Relaxed structures: F-43m GaAs(110) on Fd-3m Si(110)

1 cell of GaAs(110) on 1 of Si(110), with [1-10] along [1-10]; the film is strained by −3.9% and −3.9% in the plane and +2.5% along its normal. The learned potential PET-MAD placed the film on the substrate, for up to three pairs of terminations. DFT then relaxed up to 6 Å on each side of the interface, with the rest of the substrate held and the rest of the film rigid, and the same atoms of each slab alone.

The strained slab of F-43m GaAs(110) alone (12 As and 12 Ga atoms), relaxed in r2SCAN+rVV10:
24
Lattice="3.8403 0 0 0 5.431 0 0 0 38.4" pbc="T T F"
As 3.826 1.774 7.646
Ga 1.905 0.566 8.361
Ga 3.828 2.838 9.877
As 1.907 4.273 10.022
As 3.827 1.586 12.001
Ga 1.907 0.162 12.063
Ga 3.828 2.859 14.082
As 1.908 4.27 14.082
Ga 1.908 0.143 16.13
As 3.828 1.555 16.13
Ga 3.828 2.859 18.177
As 1.908 4.27 18.177
Ga 1.908 0.143 20.224
As 3.828 1.555 20.224
Ga 3.828 2.859 22.271
As 1.908 4.27 22.271
Ga 1.908 0.143 24.318
As 3.828 1.555 24.318
Ga 3.83 2.878 26.336
As 1.909 4.299 26.388
As 3.832 1.556 28.37
Ga 1.912 0.128 28.513
Ga 3.823 3.279 30.034
As 1.904 4.488 30.74
